Relaxed structures: Ama2 Sr2SnS4(010) on Cmcm InI(010)

2 cells of Sr2SnS4(010) on 6 of InI(010), with [100] along [100]; the film is strained by −2.9% and −2.9% in the plane and +2.6% along its normal. The learned potential PET-MAD placed the film on the substrate, for up to three pairs of terminations. DFT then relaxed up to 6 Å on each side of the interface, with the rest of the substrate held and the rest of the film rigid, and the same atoms of each slab alone.

The interface (48 I, 48 In, 64 S, 16 Sn and 32 Sr atoms), relaxed in r2SCAN+rVV10:
208
Lattice="0 9.7038 0 -14.133 0 0 0 0 60.48" pbc="T T F"
In -12.947 4.851 7.549
In -8.236 4.851 7.549
In -3.525 4.851 7.549
In -12.947 9.703 7.549
In -8.236 9.703 7.549
In -3.525 9.703 7.549
I -10.589 2.431 8.122
I -5.878 2.431 8.122
I -1.167 2.431 8.122
I -10.589 7.283 8.122
I -5.878 7.283 8.122
I -1.167 7.283 8.122
I -12.952 0 10.758
I -8.241 0 10.758
I -3.53 0 10.758
I -12.952 4.852 10.758
I -8.241 4.852 10.758
I -3.53 4.852 10.758
In -10.606 2.416 11.337
In -5.895 2.416 11.337
In -1.184 2.416 11.337
In -10.606 7.268 11.337
In -5.895 7.268 11.337
In -1.184 7.268 11.337
In -12.955 2.426 13.852
In -8.244 2.426 13.852
In -3.533 2.426 13.852
In -12.955 7.278 13.852
In -8.244 7.278 13.852
In -3.533 7.278 13.852
I -10.6 0 14.441
I -5.889 0 14.441
I -1.178 0 14.441
I -10.6 4.852 14.441
I -5.889 4.852 14.441
I -1.178 4.852 14.441
I -12.955 2.426 17.06
I -8.244 2.426 17.06
I -3.533 2.426 17.06
I -12.955 7.278 17.06
I -8.244 7.278 17.06
I -3.533 7.278 17.06
In -10.6 0 17.648
In -5.889 0 17.648
In -1.178 0 17.648
In -10.6 4.852 17.648
In -5.889 4.852 17.648
In -1.178 4.852 17.648
In -12.955 0 20.166
In -8.244 0 20.166
In -3.533 0 20.166
In -12.955 4.852 20.166
In -8.244 4.852 20.166
In -3.533 4.852 20.166
I -10.6 2.426 20.755
I -5.889 2.426 20.755
I -1.178 2.426 20.755
I -10.6 7.278 20.755
I -5.889 7.278 20.755
I -1.178 7.278 20.755
I -12.955 0 23.374
I -8.244 0 23.374
I -3.533 0 23.374
I -12.955 4.852 23.374
I -8.244 4.852 23.374
I -3.533 4.852 23.374
In -10.6 2.426 23.962
In -5.889 2.426 23.962
In -1.178 2.426 23.962
In -10.6 7.278 23.962
In -5.889 7.278 23.962
In -1.178 7.278 23.962
In -8.281 2.467 26.418
In -12.863 7.215 26.389
In -3.618 7.491 26.426
In -12.871 2.546 26.546
In -3.563 2.284 26.623
In -8.24 7.373 26.613
I -5.905 4.846 26.907
I -1.143 9.698 26.95
I -10.65 0.011 27.124
I -5.893 0.021 27.097
I -1.216 4.898 27.064
I -10.582 4.835 27.209
I -8.266 2.207 29.604
I -12.891 7.239 29.587
I -3.779 7.314 29.728
In -5.792 4.759 29.997
In -1.345 5.387 30.038
I -8.216 7.272 29.964
I -3.407 2.423 30.058
I -12.993 2.49 30.065
In -1.286 9.557 30.234
In -10.43 9.626 30.357
In -11.185 5.023 30.982
In -6.329 8.536 32.209
Sr -0.919 3.219 32.573
Sr -8.022 3.376 32.582
S -8.776 0.591 33.035
S -13.347 5.624 32.965
S -1.714 0.518 33.071
S -6.429 5.836 33.087
Sr -11.389 0.613 34.33
Sr -4.272 0.76 34.368
S -3.087 3.818 34.606
S -10.264 7.545 34.628
S -3.224 7.596 34.649
S -10.104 3.781 34.669
Sn -11.681 5.626 34.674
Sn -4.629 5.683 34.683
S -13.49 2.592 35.091
S -6.455 2.69 35.079
Sn -0.75 0.664 35.276
Sn -7.844 0.757 35.266
Sr -1.016 5.932 35.512
S -13.482 8.5 35.507
S -6.427 8.592 35.47
Sr -8.102 5.933 35.634
S -9.572 0.773 36.921
S -2.482 0.795 36.939
S -12.685 5.537 36.875
S -5.596 5.577 36.899
Sr -11.214 3.201 37.59
Sr -4.138 3.22 37.608
Sr -11.357 8.04 37.639
Sr -4.245 8.068 37.626
S -9.594 5.671 38.249
S -2.528 5.671 38.249
S -12.6 0.821 38.387
S -5.534 0.821 38.387
Sr -8.03 0.821 39.639
Sr -0.963 0.821 39.639
S -13.638 3.737 40.003
S -6.572 3.737 40.003
Sn -7.962 5.674 39.977
Sn -0.896 5.674 39.977
S -13.635 7.608 40.003
S -6.569 7.608 40.003
Sn -11.493 0.822 40.55
Sn -4.427 0.822 40.55
S -10.103 2.758 40.52
S -3.037 2.758 40.52
S -10.104 8.588 40.521
S -3.038 8.588 40.521
Sr -11.566 5.67 40.885
Sr -4.499 5.67 40.885
S -9.069 5.673 42.139
S -2.003 5.673 42.139
S -13.125 0.821 42.278
S -6.058 0.821 42.278
Sr -7.74 3.246 42.912
Sr -0.673 3.246 42.912
Sr -7.738 8.099 42.913
Sr -0.672 8.099 42.913
S -13.128 5.671 43.549
S -6.061 5.671 43.549
S -9.067 0.821 43.687
S -2 0.821 43.687
Sr -11.563 0.821 44.939
Sr -4.497 0.821 44.939
S -10.105 3.737 45.303
S -3.038 3.737 45.303
Sn -11.495 5.674 45.277
Sn -4.429 5.674 45.277
S -10.102 7.608 45.303
S -3.035 7.608 45.303
Sn -7.96 0.822 45.85
Sn -0.893 0.822 45.85
S -13.637 2.758 45.82
S -6.57 2.758 45.82
S -13.638 8.588 45.821
S -6.571 8.588 45.821
Sr -8.033 5.67 46.185
Sr -0.966 5.67 46.185
S -12.603 5.673 47.439
S -5.536 5.673 47.439
S -9.591 0.821 47.578
S -2.525 0.821 47.578
Sr -11.379 3.175 48.17
Sr -4.312 3.175 48.17
Sr -11.203 8.068 48.21
Sr -4.137 8.068 48.21
S -12.695 0.679 48.944
S -5.628 0.679 48.944
S -9.569 5.62 48.912
S -2.503 5.62 48.912
Sr -8.112 1.17 50.213
Sr -1.045 1.17 50.213
S -13.524 3.682 50.329
S -6.457 3.682 50.329
Sn -7.88 5.511 50.626
Sn -0.814 5.511 50.626
S -13.512 7.433 50.658
S -6.446 7.433 50.658
S -10.327 2.728 51.122
S -3.261 2.728 51.122
Sn -11.753 0.819 51.18
Sn -4.687 0.819 51.18
S -10.158 8.688 51.168
S -3.091 8.688 51.168
Sr -11.36 5.494 51.361
Sr -4.293 5.494 51.361
S -13.476 0.888 52.802
S -6.409 0.888 52.802
S -8.84 5.493 52.851
S -1.773 5.493 52.851
Sr -7.953 8.197 52.961
Sr -0.887 8.197 52.961

The strained slab of Ama2 Sr2SnS4(010) alone (64 S, 16 Sn and 32 Sr atoms), relaxed in r2SCAN+rVV10:
112
Lattice="0 9.7038 0 -14.133 0 0 0 0 33.6" pbc="T T F"
Sr -7.961 3.34 6.723
Sr -0.895 3.34 6.723
S -8.826 0.635 6.857
S -1.76 0.635 6.857
S -13.447 5.709 6.892
S -6.38 5.709 6.892
Sr -11.348 0.644 8.336
Sr -4.281 0.645 8.337
S -10.146 3.829 8.547
S -3.08 3.829 8.547
Sn -11.737 5.673 8.532
Sn -4.67 5.673 8.532
S -10.306 7.58 8.575
S -3.239 7.58 8.575
S -13.498 2.581 9.03
S -6.431 2.581 9.03
Sn -7.862 0.655 9.078
Sn -0.796 0.655 9.078
S -13.502 8.529 9.373
S -6.436 8.53 9.373
Sr -8.095 6.008 9.484
Sr -1.028 6.007 9.485
S -9.55 0.769 10.792
S -2.483 0.77 10.793
S -12.679 5.536 10.765
S -5.613 5.536 10.765
Sr -11.187 3.215 11.5
Sr -4.12 3.216 11.501
Sr -11.354 8.033 11.542
Sr -4.288 8.033 11.542
S -9.579 5.672 12.138
S -2.513 5.672 12.138
S -12.585 0.821 12.275
S -5.519 0.821 12.275
Sr -8.015 0.821 13.528
Sr -0.948 0.821 13.528
S -13.623 3.738 13.892
S -6.556 3.738 13.892
Sn -7.947 5.675 13.865
Sn -0.881 5.675 13.865
S -13.62 7.609 13.892
S -6.553 7.609 13.892
Sn -11.478 0.822 14.438
Sn -4.412 0.822 14.438
S -10.088 2.758 14.408
S -3.022 2.758 14.408
S -10.089 8.589 14.409
S -3.023 8.589 14.409
Sr -11.551 5.67 14.774
Sr -4.484 5.67 14.774
S -9.054 5.674 16.028
S -1.988 5.674 16.028
S -13.11 0.822 16.166
S -6.043 0.822 16.166
Sr -7.725 3.247 16.801
Sr -0.658 3.247 16.801
Sr -7.723 8.099 16.801
Sr -0.656 8.099 16.801
S -13.113 5.672 17.438
S -6.046 5.672 17.438
S -9.052 0.821 17.575
S -1.985 0.821 17.575
Sr -11.548 0.821 18.828
Sr -4.481 0.821 18.828
S -10.09 3.738 19.192
S -3.023 3.738 19.192
Sn -11.48 5.675 19.165
Sn -4.414 5.675 19.165
S -10.087 7.609 19.192
S -3.02 7.609 19.192
Sn -7.945 0.822 19.738
Sn -0.878 0.822 19.738
S -13.622 2.758 19.708
S -6.555 2.758 19.708
S -13.623 8.589 19.709
S -6.556 8.589 19.709
Sr -8.018 5.67 20.074
Sr -0.951 5.67 20.074
S -12.588 5.674 21.328
S -5.521 5.674 21.328
S -9.576 0.822 21.466
S -2.51 0.822 21.466
Sr -11.363 3.175 22.059
Sr -4.297 3.175 22.059
Sr -11.188 8.069 22.099
Sr -4.122 8.069 22.099
S -12.68 0.679 22.832
S -5.613 0.679 22.832
S -9.554 5.62 22.801
S -2.487 5.62 22.801
Sr -8.097 1.17 24.102
Sr -1.03 1.17 24.102
S -13.508 3.683 24.218
S -6.442 3.683 24.218
Sn -7.865 5.512 24.515
Sn -0.799 5.512 24.515
S -13.497 7.433 24.546
S -6.431 7.433 24.546
S -10.312 2.729 25.011
S -3.245 2.729 25.011
Sn -11.738 0.819 25.068
Sn -4.672 0.819 25.068
S -10.143 8.688 25.057
S -3.076 8.688 25.057
Sr -11.345 5.494 25.249
Sr -4.278 5.494 25.249
S -13.461 0.889 26.691
S -6.394 0.889 26.691
S -8.825 5.493 26.739
S -1.758 5.493 26.739
Sr -7.938 8.198 26.849
Sr -0.872 8.198 26.849
